Relaxed point defects in Sr2AuBi (Fm-3m)

Each is one defect in a periodic cell, named by the atoms that it adds and removes. Nearby atoms may have rearranged, and its site needn't be the most stable one. Unless it was free, the lattice is the bulk crystal's, which may come from another functional.

One Sr vacancy (Au12Bi12Sr23, charge -2), relaxed in r2SCAN+rVV10:
47
Lattice="-7.9091 0 -7.9091 -7.9091 7.9091 0 7.9091 7.9091 -7.9091" pbc="T T T"
Sr -1.76 9.893 -13.846
Sr -5.935 14.143 -13.843
Au -3.937 7.93 -11.894
Bi -3.97 11.847 -11.904
Au -7.904 11.897 -11.863
Bi -0.043 7.882 -11.826
Au -0.142 11.995 -11.689
Au -3.831 15.643 -11.713
Sr 1.979 9.893 -10.136
Sr -5.933 5.927 -9.91
Sr -1.999 5.928 -9.879
Sr -9.856 9.876 -9.916
Sr -5.949 9.896 -9.886
Sr -1.981 9.866 -9.874
Sr -5.936 13.804 -9.883
Sr -2.015 13.817 -9.862
Sr -5.935 1.975 -9.64
Au -3.844 4.098 -8.074
Au -0.134 15.654 -8.079
Bi -11.809 7.872 -7.966
Au -11.842 3.948 -7.911
Bi -7.916 3.974 -7.93
Au -7.914 7.925 -7.905
Bi -3.984 7.903 -7.887
Au 0.024 7.915 -7.909
Bi 3.948 7.937 -7.904
Bi -7.921 11.824 -7.866
Au -3.968 11.834 -7.884
Bi 0.042 11.85 -7.895
Sr -9.881 5.9 -5.956
Sr 2.04 9.922 -5.994
Sr -2.243 1.976 -5.934
Sr -5.946 5.754 -5.929
Sr -1.951 5.929 -5.926
Sr 1.964 5.953 -5.931
Sr -5.974 9.815 -5.882
Sr -1.993 9.898 -5.925
Sr -1.977 13.805 -5.92
Au -0.014 3.947 -3.969
Bi -3.935 3.989 -3.954
Bi -7.916 7.916 -3.96
Au -3.982 7.933 -3.955
Bi 0.033 7.948 -3.994
Bi -4 11.833 -3.957
Sr -1.968 1.986 -1.989
Sr -5.911 5.902 -1.982
Sr -1.94 5.959 -2.02

One interstitial Sr atom (Au12Bi12Sr25, charge +2), loosely relaxed in r2SCAN+rVV10:
49
Lattice="-7.9091 0 -7.9091 -7.9091 7.9091 0 7.9091 7.9091 -7.9091" pbc="T T T"
Au -3.876 11.788 -15.646
Sr -1.939 5.991 -13.83
Sr -5.922 9.869 -13.8
Sr -5.955 13.846 -13.765
Sr -2.045 9.865 -13.738
Bi -7.94 8.03 -11.859
Au -3.966 7.982 -11.811
Au -0.101 11.82 -11.804
Au -7.901 11.857 -11.836
Bi -4.014 11.906 -11.836
Bi 0.006 7.84 -11.724
Sr -9.941 9.886 -10.092
Sr -6.157 6.159 -9.992
Sr -1.903 5.984 -9.898
Sr -2.016 9.886 -9.892
Sr -9.923 5.947 -9.791
Sr 1.93 5.859 -9.778
Sr 1.962 9.87 -9.841
Sr -5.958 9.98 -9.82
Sr -2.076 13.8 -9.813
Au -4.211 4.308 -9.113
Bi -3.942 7.842 -7.957
Bi -7.878 3.936 -7.903
Au 0.024 7.933 -7.873
Bi 3.928 7.91 -7.894
Au -7.931 7.956 -7.917
Bi -0.02 11.836 -7.866
Au -0.009 15.718 -7.885
Bi -11.849 7.982 -7.831
Au -3.987 11.797 -7.825
Bi -0.216 3.833 -7.747
Sr -3.397 3.063 -6.856
Sr -5.988 5.957 -5.969
Sr 1.902 5.978 -5.979
Sr -1.997 9.936 -5.983
Sr -9.885 5.843 -5.883
Sr -5.76 9.8 -5.944
Sr -6.282 1.826 -5.79
Sr -1.918 6.137 -5.798
Sr -9.233 9.493 -5.449
Au -3.876 0.211 -4.159
Bi 3.904 4.048 -4.151
Bi -3.963 3.984 -3.921
Au 0.042 4.004 -3.917
Au -3.995 7.828 -3.843
Bi -7.722 7.568 -3.652
Sr -6.011 9.873 -2.042
Sr -1.98 1.937 -1.868
Sr -5.787 5.79 -1.751

One interstitial Bi atom (Au12Bi13Sr24, charge +1), loosely relaxed in r2SCAN+rVV10:
49
Lattice="-7.9091 0 -7.9091 -7.9091 7.9091 0 7.9091 7.9091 -7.9091" pbc="T T T"
Sr -5.893 13.711 -13.805
Sr -2.108 9.93 -13.685
Au -3.956 7.902 -11.885
Bi -7.878 8.009 -11.897
Au -7.916 11.867 -11.853
Bi -0.026 7.812 -11.831
Bi -4.035 11.808 -11.786
Au -0.079 11.793 -11.755
Au -3.982 15.517 -11.754
Sr 2.136 9.81 -10.053
Sr -5.804 5.887 -10.05
Sr -1.894 9.848 -9.908
Sr -5.998 9.914 -9.853
Sr -9.936 10.044 -9.918
Sr -1.991 13.689 -9.916
Sr -1.994 5.975 -9.831
Sr -5.996 13.762 -9.82
Sr -9.49 6.478 -9.547
Au 0.205 15.17 -8.092
Au -3.95 4.045 -7.978
Bi -3.924 8.012 -7.961
Bi 0.163 11.859 -8.048
Bi -7.938 3.956 -7.938
Bi 3.921 7.801 -7.854
Bi -11.874 7.92 -7.894
Au 0.007 7.92 -7.924
Au 3.93 11.79 -7.865
Au -3.962 11.856 -7.902
Bi -0.163 3.957 -7.765
Au -8.097 8.559 -7.722
Sr -6.278 6.418 -6.379
Sr -6.354 1.496 -6.273
Sr 1.986 9.839 -5.993
Sr -1.911 9.961 -5.998
Sr -1.909 13.815 -5.969
Sr 1.886 5.975 -5.922
Sr -5.91 10.005 -5.903
Sr -9.94 5.852 -5.827
Sr -2.13 6.008 -5.765
Sr -2.243 1.949 -5.659
Bi -4.953 3.963 -4.941
Au 0.073 4.01 -4.089
Bi -3.891 11.919 -4.055
Bi -7.893 7.891 -3.96
Au -3.888 8.208 -4.023
Bi -2.88 3.94 -2.924
Sr -5.65 5.959 -2.237
Sr -5.876 9.96 -2.075
Sr -1.628 1.421 -1.557

One interstitial Bi atom (Au12Bi13Sr24, charge +3), loosely relaxed in r2SCAN+rVV10:
49
Lattice="-7.9091 0 -7.9091 -7.9091 7.9091 0 7.9091 7.9091 -7.9091" pbc="T T T"
Sr -5.903 9.903 -13.858
Sr -5.988 13.845 -13.893
Sr -2.031 9.858 -13.829
Bi -0.033 7.892 -11.875
Bi -7.881 7.957 -11.865
Au -0.06 11.644 -11.851
Au -7.815 11.916 -11.884
Bi -3.957 11.87 -11.87
Au -3.895 7.847 -11.784
Bi -3.921 4.044 -11.735
Sr -5.999 5.933 -9.862
Sr 1.917 9.839 -9.871
Sr -5.847 9.851 -9.919
Sr -5.904 13.837 -9.927
Sr -2.001 13.773 -9.888
Sr -6.167 2.02 -9.765
Sr -1.898 5.99 -9.832
Sr -1.969 9.832 -9.841
Sr -9.581 10.072 -9.664
Bi -8.22 3.845 -8.055
Bi -11.878 7.981 -8.018
Bi 3.966 7.833 -7.887
Au 0.11 7.868 -7.899
Au -7.845 7.975 -7.945
Au -3.918 11.705 -7.949
Bi -0.015 11.816 -7.92
Bi -7.648 11.862 -7.909
Au -0.017 15.722 -7.895
Bi -3.972 7.799 -7.776
Au -3.935 4.023 -7.73
Sr -6.519 5.641 -6.135
Sr -1.564 5.752 -6.061
Sr -5.991 1.92 -5.97
Sr -10.075 5.93 -5.996
Sr -9.89 9.883 -5.951
Sr -1.91 9.904 -5.955
Sr 2.061 5.983 -5.876
Sr -5.955 9.895 -5.884
Sr -1.913 13.773 -5.935
Bi -4.205 6.89 -4.707
Au -4.019 0.061 -4.041
Bi -8.007 7.859 -3.995
Bi -3.99 3.91 -3.941
Au 0.009 3.912 -3.918
Au -3.784 9.19 -3.516
Sr -2.088 1.836 -2.038
Sr -1.981 6.048 -2.047
Sr -6.054 5.878 -1.929
Au -3.97 3.867 -0.215

One interstitial Bi atom (Au12Bi13Sr24, charge -1), loosely relaxed in r2SCAN+rVV10:
49
Lattice="-7.9091 0 -7.9091 -7.9091 7.9091 0 7.9091 7.9091 -7.9091" pbc="T T T"
Sr -5.864 9.85 -13.835
Sr -2.04 9.827 -13.808
Sr -5.939 13.783 -13.831
Bi -4.037 4.803 -11.989
Bi -7.789 7.824 -11.87
Bi -0.019 7.829 -11.878
Au -3.99 8.064 -11.903
Au -0.013 11.75 -11.854
Au -7.896 11.768 -11.871
Bi -3.963 11.877 -11.904
Au -3.931 15.731 -11.868
Sr -2.025 9.84 -9.983
Sr -5.867 9.869 -9.97
Sr -5.89 13.777 -9.96
Sr 1.979 9.782 -9.92
Sr -2.018 13.784 -9.931
Sr -1.91 5.943 -9.832
Sr -9.728 9.641 -9.754
Sr -6.042 5.903 -9.749
Bi -3.963 7.87 -7.991
Au -0.033 7.944 -8.049
Bi 0.004 11.736 -7.955
Bi -7.916 11.779 -7.969
Au -3.976 11.901 -7.982
Bi -7.945 3.803 -7.854
Au -3.98 3.802 -7.878
Bi 3.965 7.862 -7.936
Au 3.934 11.774 -7.933
Au 0.015 15.75 -7.895
Bi -11.856 7.814 -7.783
Au -7.959 7.75 -7.777
Sr 1.806 6.027 -6.155
Sr -6.023 9.777 -6.051
Sr -1.838 13.827 -6.104
Sr -1.988 5.795 -5.955
Sr -1.873 9.744 -6.022
Sr -5.923 1.838 -5.868
Sr -9.899 5.832 -5.92
Sr -5.978 5.805 -5.924
Sr -9.933 9.83 -5.882
Au -0.018 3.838 -3.979
Bi -8.001 7.821 -3.976
Bi -3.986 3.795 -3.934
Bi -3.962 7.466 -3.924
Au -3.942 10.124 -3.894
Sr -2.007 1.861 -2.01
Sr -5.96 5.806 -1.924
Sr -1.96 5.784 -1.931
Sr -6.06 9.722 -1.846

Sr in place of one Bi atom (Au12Bi11Sr25, charge +1, atomic moments summing to 0.4 μB), relaxed in r2SCAN+rVV10:
48
Lattice="-7.9091 0 -7.9091 -7.9091 7.9091 0 7.9091 7.9091 -7.9091" pbc="T T T"
Sr -5.917 9.892 -13.821
Sr -2.029 9.887 -13.814
Sr -5.983 13.827 -13.811
Bi -7.889 7.935 -11.869
Au -3.963 7.919 -11.859
Bi -0.041 7.882 -11.858
Au -7.911 11.867 -11.875
Bi -3.911 11.9 -11.912
Sr -5.9 5.932 -9.919
Sr -2.011 5.927 -9.905
Sr -9.852 9.907 -9.919
Sr -5.897 9.95 -9.935
Sr -2.005 9.875 -9.885
Sr -5.923 13.809 -9.889
Sr -2.015 13.816 -9.875
Sr -9.783 6.068 -9.782
Sr 1.819 9.781 -9.764
Au -7.838 8.048 -8.005
Bi -7.923 3.955 -7.914
Bi -11.875 7.915 -7.912
Bi -3.97 7.926 -7.92
Au -0.005 7.894 -7.9
Bi 3.951 7.888 -7.897
Bi -7.89 11.874 -7.945
Au -3.965 11.856 -7.901
Bi -0.039 11.853 -7.875
Au -0.098 15.682 -7.814
Au -3.961 3.953 -7.267
Sr -9.778 9.807 -6.055
Sr -6.065 1.844 -6.044
Sr -1.851 6.024 -6.044
Sr -6.052 6.06 -6.042
Sr -9.899 5.937 -5.93
Sr 1.985 5.942 -5.934
Sr -5.917 9.908 -5.943
Sr -2.003 9.915 -5.931
Sr -2.029 13.78 -5.885
Au -3.962 0.67 -3.986
Sr -3.971 3.955 -3.955
Bi -7.923 7.907 -3.955
Au -0.585 3.938 -3.947
Bi 3.899 3.919 -3.911
Au -7.353 3.97 -3.948
Au -3.983 7.241 -3.931
Sr 1.963 1.979 -1.986
Sr -1.887 1.847 -1.871
Sr -6.067 6.023 -1.849
Au -3.981 3.957 -0.64

Sr in place of one Bi atom (Au12Bi11Sr25, charge +3), relaxed in r2SCAN+rVV10:
48
Lattice="-7.9091 0 -7.9091 -7.9091 7.9091 0 7.9091 7.9091 -7.9091" pbc="T T T"
Sr -5.944 9.866 -13.817
Sr -2.026 9.857 -13.823
Sr -6.018 13.83 -13.82
Bi -7.901 7.929 -11.867
Au -3.964 7.903 -11.854
Bi -0.027 7.895 -11.862
Au -7.91 11.868 -11.874
Bi -3.904 11.929 -11.938
Bi -4.022 3.887 -11.792
Sr -5.907 5.958 -9.904
Sr -1.982 5.958 -9.911
Sr -9.819 9.901 -9.91
Sr -5.9 9.942 -9.925
Sr -2.01 9.853 -9.868
Sr -5.935 13.804 -9.879
Sr -9.753 6.08 -9.76
Sr -2.002 13.809 -9.844
Sr 1.811 9.758 -9.747
Au -7.828 8.049 -8.02
Bi -7.925 3.954 -7.909
Bi 0.007 3.978 -7.938
Bi -11.874 7.916 -7.917
Bi -3.973 7.925 -7.903
Au -0.001 7.894 -7.904
Bi 3.954 7.889 -7.912
Bi -0.032 11.84 -7.885
Au -3.97 11.865 -7.907
Au -0.112 15.683 -7.794
Au -3.967 3.97 -7.236
Sr -6.088 1.833 -6.066
Sr -6.09 6.082 -6.06
Sr -1.832 6.057 -6.065
Sr -9.743 9.783 -6.088
Sr -9.873 5.951 -5.955
Sr -5.934 9.916 -5.976
Sr 1.988 5.962 -5.95
Sr -1.993 9.919 -5.945
Sr -2.027 13.787 -5.895
Au -3.953 0.688 -3.977
Au -0.623 3.927 -3.96
Sr -3.97 3.954 -3.953
Bi -7.928 7.906 -3.955
Au -7.297 3.974 -3.941
Au -3.986 7.22 -3.937
Sr 1.925 1.963 -1.965
Sr -1.851 1.827 -1.847
Sr -6.1 6.044 -1.822
Au -3.97 3.949 -0.663

Au in place of one Sr atom (Au13Bi12Sr23, charge -1), relaxed in r2SCAN+rVV10:
48
Lattice="-7.9091 0 -7.9091 -7.9091 7.9091 0 7.9091 7.9091 -7.9091" pbc="T T T"
Sr -1.781 9.827 -13.815
Sr -5.958 14.289 -13.805
Au -3.89 7.883 -11.967
Bi -4.026 11.863 -11.96
Bi -7.902 7.938 -11.878
Au 0.006 11.812 -11.835
Au -7.898 11.868 -11.828
Bi -0.103 7.849 -11.747
Au -3.807 15.598 -11.656
Sr 1.968 9.822 -10.075
Sr -5.918 5.918 -9.901
Sr -9.864 9.909 -9.899
Sr -5.952 9.893 -9.892
Sr -1.97 9.921 -9.875
Sr -1.964 13.721 -9.886
Sr -2.023 5.86 -9.835
Sr -5.949 13.761 -9.847
Sr -5.936 1.921 -9.612
Au -0.163 15.619 -8.085
Au -3.936 4.011 -7.982
Bi -11.772 7.83 -7.988
Au -7.906 7.819 -8.038
Au 0.034 7.843 -7.951
Bi -3.942 7.95 -7.926
Bi 3.984 7.895 -7.92
Au -3.927 11.803 -7.872
Bi -7.875 3.904 -7.835
Bi -7.914 11.775 -7.788
Bi 0.123 11.844 -7.819
Au -5.914 3.03 -5.98
Sr 2.049 9.861 -5.967
Sr -2.284 1.936 -5.925
Sr -9.879 5.884 -5.917
Sr -1.967 5.918 -5.943
Sr 1.963 5.983 -5.922
Sr -5.949 6.092 -5.935
Sr -5.963 9.841 -5.873
Sr -1.978 9.892 -5.913
Sr -1.982 13.765 -5.903
Bi -4.063 3.928 -4.011
Bi -4.051 11.801 -3.956
Au -0.112 3.947 -3.939
Bi -7.938 7.95 -3.941
Au -3.899 7.859 -3.941
Sr -1.977 1.943 -1.992
Sr -5.947 5.893 -1.97
Sr -1.93 5.922 -2.045
Au -3.746 3.954 -0.262

Au in place of one Sr atom (Au13Bi12Sr23, charge -3), loosely relaxed in r2SCAN+rVV10:
48
Lattice="-7.9091 0 -7.9091 -7.9091 7.9091 0 7.9091 7.9091 -7.9091" pbc="T T T"
Sr -5.923 14.466 -13.858
Sr -1.532 9.827 -13.845
Bi -3.952 11.83 -11.904
Au -3.92 7.861 -11.832
Au -7.936 11.869 -11.773
Au -0.084 11.874 -11.763
Bi -0.189 7.682 -11.685
Au -3.8 15.616 -11.686
Sr 1.992 9.825 -10.387
Sr -9.767 6.089 -10.018
Sr -5.951 5.938 -9.935
Sr -9.828 9.869 -9.942
Sr -5.939 9.869 -9.889
Sr -5.954 13.735 -9.852
Sr -2.001 13.732 -9.874
Sr -2.087 5.816 -9.775
Sr -2.005 9.809 -9.836
Sr -5.945 1.932 -9.4
Bi -11.705 7.822 -8.052
Au -0.18 15.608 -8.079
Au -3.925 4.005 -7.981
Bi -8.031 4.093 -8.032
Au -7.897 7.959 -8.008
Au -11.87 4.166 -7.897
Au 0.007 7.818 -7.914
Bi 3.986 7.922 -7.939
Au -3.957 11.788 -7.863
Bi 0.052 11.83 -7.911
Bi -4.025 7.87 -7.847
Bi -7.937 11.753 -7.82
Sr 2.146 9.994 -6.094
Sr -9.912 5.899 -5.963
Sr 1.984 5.936 -5.953
Sr -2.449 1.966 -5.921
Sr -5.934 5.596 -5.919
Sr -1.923 5.938 -5.921
Sr -2.006 9.881 -5.931
Sr -2.009 13.731 -5.911
Sr -6.008 9.773 -5.838
Au -6.231 2.341 -5.72
Bi 0.109 8.014 -4.084
Au -0.022 4.046 -4.013
Au -3.978 7.947 -3.955
Bi -7.934 7.89 -3.928
Bi -4.052 11.777 -3.913
Bi -3.82 4.087 -3.841
Sr -1.98 2.02 -1.976
Sr -5.889 5.885 -1.947

Au in place of one Sr atom (Au13Bi12Sr23, charge -2, atomic moments summing to 0.4 μB), relaxed in r2SCAN+rVV10:
48
Lattice="-7.9091 0 -7.9091 -7.9091 7.9091 0 7.9091 7.9091 -7.9091" pbc="T T T"
Sr -1.709 9.83 -13.831
Sr -5.954 14.271 -13.819
Au -3.907 7.895 -11.935
Bi -7.87 7.974 -11.913
Bi -4.002 11.84 -11.943
Au 0.014 11.814 -11.855
Au -7.917 11.859 -11.815
Bi -0.111 7.807 -11.741
Au -3.804 15.592 -11.685
Sr 1.982 9.83 -10.155
Sr -5.942 5.923 -9.911
Sr -9.86 9.899 -9.901
Sr -5.948 9.888 -9.887
Sr -1.972 9.891 -9.872
Sr -1.961 13.727 -9.902
Sr -5.944 13.756 -9.856
Sr -2.046 5.846 -9.81
Sr -5.947 1.938 -9.557
Au -0.155 15.602 -8.092
Bi -11.779 7.837 -7.985
Au -7.907 7.872 -8.018
Bi -7.91 3.962 -7.892
Au -3.953 3.987 -7.947
Au 0.035 7.845 -7.929
Bi -3.961 7.93 -7.903
Bi 3.994 7.89 -7.933
Au -3.93 11.797 -7.893
Bi 0.091 11.839 -7.858
Bi -7.916 11.78 -7.808
Au -5.929 2.875 -5.963
Sr 2.088 9.906 -6.029
Sr -2.318 1.949 -5.923
Sr -9.898 5.877 -5.946
Sr -1.945 5.922 -5.919
Sr -5.953 5.976 -5.927
Sr 1.969 5.973 -5.929
Sr -5.979 9.833 -5.856
Sr -1.984 9.9 -5.918
Sr -1.987 13.761 -5.905
Bi -3.987 3.969 -3.969
Au -3.922 7.872 -3.953
Au -0.084 3.997 -3.922
Bi -7.944 7.94 -3.935
Bi -4.05 11.803 -3.942
Sr -1.976 1.997 -1.981
Sr -5.914 5.878 -1.962
Sr -1.924 5.986 -2.043
Au -3.807 4.011 -0.19

Au in place of one Bi atom (Au13Bi11Sr24, charge +2), relaxed in r2SCAN+rVV10:
48
Lattice="-7.9091 0 -7.9091 -7.9091 7.9091 0 7.9091 7.9091 -7.9091" pbc="T T T"
Sr -1.947 9.85 -13.886
Sr -5.979 13.878 -13.883
Bi -3.881 11.928 -11.953
Au -3.955 7.904 -11.874
Bi 0.013 7.915 -11.868
Au -7.906 11.86 -11.872
Bi -4.023 3.888 -11.785
Sr -1.978 5.947 -9.892
Sr -5.957 5.963 -9.85
Sr -9.835 9.845 -9.853
Sr -5.91 9.923 -9.908
Sr -1.969 9.853 -9.871
Sr 1.98 9.906 -9.88
Sr -5.927 13.834 -9.882
Sr -1.951 13.862 -9.855
Sr -5.986 1.922 -9.83
Bi -7.907 3.953 -7.913
Bi 0 3.967 -7.913
Bi -11.861 7.906 -7.913
Bi -3.956 7.911 -7.907
Au 0.005 7.912 -7.919
Bi 3.961 7.903 -7.924
Au -7.907 7.979 -7.899
Bi 0.002 11.848 -7.914
Au -3.95 11.858 -7.918
Au 0.007 15.746 -7.925
Au -3.986 3.996 -7.691
Sr -9.826 5.981 -5.996
Sr 1.973 5.96 -5.958
Sr -5.953 9.86 -5.971
Sr -5.89 1.985 -5.921
Sr -1.986 2.007 -5.934
Sr -5.925 5.94 -5.927
Sr -1.975 5.909 -5.949
Sr -1.977 9.889 -5.945
Sr 1.981 9.867 -5.935
Sr -1.994 13.801 -5.921
Au -7.624 3.958 -4.009
Au -3.949 3.95 -3.958
Au -3.964 7.629 -4
Bi -7.907 7.907 -3.958
Bi -0.008 7.897 -3.96
Au -3.937 0.278 -3.915
Au -0.281 3.949 -3.911
Sr -1.976 1.965 -1.99
Sr -5.918 5.898 -1.985
Sr -2.013 5.92 -1.997
Au -3.916 3.909 -0.235

Au in place of one Bi atom (Au13Bi11Sr24, charge -2, atomic moments summing to 0.6 μB), relaxed in r2SCAN+rVV10:
48
Lattice="-7.9091 0 -7.9091 -7.9091 7.9091 0 7.9091 7.9091 -7.9091" pbc="T T T"
Sr -1.965 9.904 -13.866
Sr -5.947 13.872 -13.87
Bi -7.889 7.924 -11.879
Au -3.953 7.924 -11.877
Bi -0.015 7.891 -11.857
Au -7.906 11.868 -11.866
Bi -3.938 11.885 -11.899
Bi -3.969 3.933 -11.837
Sr 2.028 9.965 -9.967
Sr -5.964 1.969 -9.864
Sr -5.942 5.912 -9.872
Sr -2.01 5.931 -9.862
Sr -9.869 9.853 -9.865
Sr -5.92 9.931 -9.905
Sr -1.955 9.89 -9.909
Sr -5.908 13.843 -9.911
Sr -1.966 13.875 -9.895
Bi -7.906 3.953 -7.916
Bi 0.009 3.959 -7.909
Bi -11.862 7.905 -7.912
Bi -3.96 7.915 -7.908
Au 0.012 7.911 -7.927
Bi 3.963 7.9 -7.924
Au -7.958 7.984 -7.907
Au -3.951 11.866 -7.918
Bi -0.006 11.853 -7.915
Au 0.055 15.752 -7.911
Au -3.962 3.96 -7.728
Sr -9.847 5.933 -5.964
Sr 2.016 9.885 -5.966
Sr -5.878 2.006 -5.883
Sr -2.055 2.077 -5.861
Sr -2.023 5.846 -5.861
Sr 1.959 5.928 -5.922
Sr -5.938 9.847 -5.931
Sr -1.999 9.879 -5.915
Sr -1.987 13.795 -5.922
Sr -5.854 5.843 -5.847
Au -7.726 3.916 -3.989
Au -3.951 3.954 -3.956
Au -3.942 7.737 -3.977
Bi -7.907 7.905 -3.959
Au -3.964 0.14 -3.936
Au -0.173 3.985 -3.933
Sr -2.048 2.057 -2.071
Sr -5.853 5.825 -2.057
Sr -2.024 5.896 -2.036
Au -3.933 3.937 -0.205

Au in place of one Bi atom (Au13Bi11Sr24, charge -3, atomic moments summing to 0.3 μB), relaxed in r2SCAN+rVV10:
48
Lattice="-7.9091 0 -7.9091 -7.9091 7.9091 0 7.9091 7.9091 -7.9091" pbc="T T T"
Sr -1.971 9.912 -13.861
Sr -5.927 13.869 -13.872
Bi -3.972 3.957 -11.854
Bi -7.883 7.928 -11.869
Au -3.953 7.938 -11.881
Bi -0.025 7.887 -11.868
Au -7.906 11.873 -11.856
Bi -3.933 11.866 -11.882
Sr 2.037 9.948 -9.956
Sr -5.947 1.978 -9.865
Sr -5.938 5.908 -9.873
Sr -2.022 5.927 -9.858
Sr -9.888 9.851 -9.866
Sr -5.914 9.935 -9.908
Sr -1.95 9.892 -9.909
Sr -5.89 13.848 -9.921
Sr -1.974 13.879 -9.895
Bi -7.91 3.952 -7.913
Au -15.738 7.843 -7.909
Bi -11.858 7.903 -7.913
Bi -3.963 7.922 -7.93
Au 0.017 7.91 -7.93
Bi 3.972 7.898 -7.896
Au -7.977 7.999 -7.887
Bi -7.899 11.863 -7.916
Au -3.96 11.871 -7.923
Bi -0.011 11.858 -7.901
Au -3.952 3.952 -7.713
Sr -9.864 5.924 -5.964
Sr 2.03 9.891 -5.967
Sr -5.847 2.02 -5.858
Sr -5.847 5.854 -5.866
Sr -2.034 5.857 -5.87
Sr 1.954 5.931 -5.919
Sr -5.931 9.845 -5.925
Sr -2.017 9.875 -5.901
Sr -1.994 13.792 -5.916
Sr -2.084 2.089 -5.834
Au -7.722 3.911 -3.982
Au -3.952 3.966 -3.957
Au -3.945 7.721 -3.977
Bi -7.905 7.904 -3.959
Au -3.972 0.125 -3.932
Au -0.163 3.984 -3.943
Sr -2.053 2.043 -2.063
Sr -5.829 5.812 -2.079
Sr -2.056 5.881 -2.063
Au -3.941 3.929 -0.267

Bi in place of one Sr atom (Au12Bi13Sr23, charge -1, atomic moments summing to 1.1 μB), relaxed in r2SCAN+rVV10:
48
Lattice="-7.9091 0 -7.9091 -7.9091 7.9091 0 7.9091 7.9091 -7.9091" pbc="T T T"
Sr -1.863 9.861 -13.827
Sr -5.949 14.089 -13.84
Au -3.929 7.915 -11.859
Bi -3.975 11.842 -11.903
Bi -0.097 7.804 -11.8
Au -7.929 11.887 -11.78
Au -0.102 11.931 -11.784
Au -3.853 15.667 -11.728
Sr 1.946 9.865 -10.12
Sr -5.903 5.93 -9.929
Sr -9.854 9.869 -9.916
Sr -5.947 9.884 -9.91
Sr -1.987 9.859 -9.872
Sr -5.925 13.779 -9.88
Sr -1.962 13.797 -9.861
Sr -5.943 1.969 -9.774
Sr -2.033 5.854 -9.819
Au -11.847 4.076 -7.953
Au -7.953 7.869 -7.957
Au -0.098 15.719 -8.003
Bi -7.944 3.977 -7.941
Au -3.95 3.976 -7.907
Bi -11.813 7.894 -7.941
Bi -3.983 7.91 -7.89
Au -0.034 7.865 -7.928
Bi 3.924 7.918 -7.912
Bi -7.892 11.793 -7.858
Au -3.955 11.798 -7.887
Bi 0.075 11.83 -7.897
Bi -6.056 2.28 -6.145
Sr 2.025 9.897 -5.98
Sr -2.126 1.974 -5.927
Sr -9.906 5.907 -5.911
Sr -5.938 5.857 -5.922
Sr -1.946 5.918 -5.938
Sr 1.96 5.939 -5.933
Sr -5.938 9.832 -5.906
Sr -1.969 9.891 -5.94
Sr -1.99 13.775 -5.949
Bi -7.906 7.912 -3.977
Bi 0.02 7.923 -3.993
Bi -3.986 11.82 -3.968
Bi -3.91 3.96 -3.932
Au -0.061 3.972 -3.906
Au -3.959 7.93 -3.933
Sr -1.988 1.913 -1.986
Sr -5.904 5.906 -1.983
Sr -1.948 5.957 -2.014

Bi in place of one Sr atom (Au12Bi13Sr23, charge -3), loosely relaxed in r2SCAN+rVV10:
48
Lattice="-7.9091 0 -7.9091 -7.9091 7.9091 0 7.9091 7.9091 -7.9091" pbc="T T T"
Sr -1.728 9.854 -13.827
Sr -6.002 14.319 -13.842
Au -3.907 7.896 -11.885
Bi -3.975 11.869 -11.891
Au -0.144 11.979 -11.75
Bi -0.223 7.717 -11.694
Au -7.942 11.889 -11.687
Au -3.844 15.637 -11.717
Sr 1.948 9.899 -10.362
Sr -9.741 6.003 -9.948
Sr -5.874 5.961 -9.919
Sr -9.825 9.886 -9.894
Sr -5.958 9.908 -9.903
Sr -1.979 9.875 -9.832
Sr -5.954 13.769 -9.847
Sr -1.959 13.776 -9.811
Sr -5.922 1.975 -9.686
Sr -2.044 5.817 -9.735
Bi -11.71 7.787 -8.018
Au -7.866 7.906 -7.974
Bi 3.9 7.935 -7.953
Au -0.158 15.705 -8.031
Bi -7.986 4.073 -7.946
Au -3.929 4.06 -7.905
Au 0.044 7.874 -7.913
Bi -3.992 7.951 -7.878
Bi 0.108 11.842 -7.865
Bi -7.88 11.763 -7.778
Au -3.953 11.773 -7.841
Bi -6.127 2.23 -6.388
Sr 2.092 9.953 -6.024
Sr -2.291 1.999 -5.937
Sr -5.896 5.745 -5.895
Sr -9.927 5.905 -5.906
Sr -1.919 5.962 -5.946
Sr 1.967 5.966 -5.918
Sr -5.946 9.802 -5.855
Sr -1.961 9.909 -5.931
Sr -2.027 13.78 -5.945
Bi -7.927 7.91 -3.966
Au -3.922 7.911 -3.961
Bi 0.057 7.975 -4.022
Au 0.003 3.979 -3.943
Bi -3.79 4.078 -3.852
Bi -3.976 11.818 -3.95
Sr -1.975 1.942 -1.967
Sr -5.888 5.893 -1.955
Au -3.883 3.892 -0.163

Bi in place of one Sr atom (Au12Bi13Sr23, charge -5), loosely relaxed in r2SCAN+rVV10:
48
Lattice="-7.9091 0 -7.9091 -7.9091 7.9091 0 7.9091 7.9091 -7.9091" pbc="T T T"
Sr -1.41 9.853 -13.838
Sr -5.934 14.437 -13.838
Au -3.92 7.852 -11.865
Bi -3.978 11.804 -11.892
Au -0.156 11.992 -11.721
Au -3.854 15.627 -11.683
Bi -0.225 7.651 -11.636
Au -7.993 11.905 -11.648
Sr 1.982 9.856 -10.345
Sr -5.927 5.96 -9.955
Sr -9.84 9.881 -9.921
Sr -5.983 9.889 -9.896
Sr -2.009 13.79 -9.864
Sr -2.131 5.794 -9.757
Sr -2.006 9.824 -9.846
Sr -5.938 13.769 -9.828
Sr -5.938 1.939 -9.344
Bi -8.087 4.163 -8.1
Bi -11.631 7.678 -8.125
Au -7.894 7.945 -8.099
Au -0.148 15.645 -8.055
Au -3.981 4.035 -7.916
Bi -4.031 7.899 -7.853
Au 0.072 7.876 -7.908
Bi 3.985 7.93 -7.89
Bi 0.007 11.849 -7.878
Au -3.988 11.716 -7.846
Bi -7.953 11.782 -7.803
Sr 2.161 10.034 -6.129
Sr -2.524 1.938 -5.932
Bi -5.917 1.983 -5.89
Sr -5.98 5.531 -5.903
Sr -9.925 5.862 -5.934
Sr -1.934 5.961 -5.949
Sr 1.958 5.964 -5.946
Sr -6.032 9.774 -5.883
Sr -2.019 9.898 -5.926
Sr -2.037 13.753 -5.887
Au -0.015 4.091 -4.061
Bi 0.123 8.069 -4.141
Bi -7.921 7.927 -3.985
Au -3.96 7.969 -3.949
Bi -4.079 11.753 -3.941
Bi -3.807 4.123 -3.819
Sr -1.789 6.113 -2.231
Sr -1.966 1.968 -1.987
Sr -5.937 5.893 -1.956
Au -3.885 4.044 -0.213
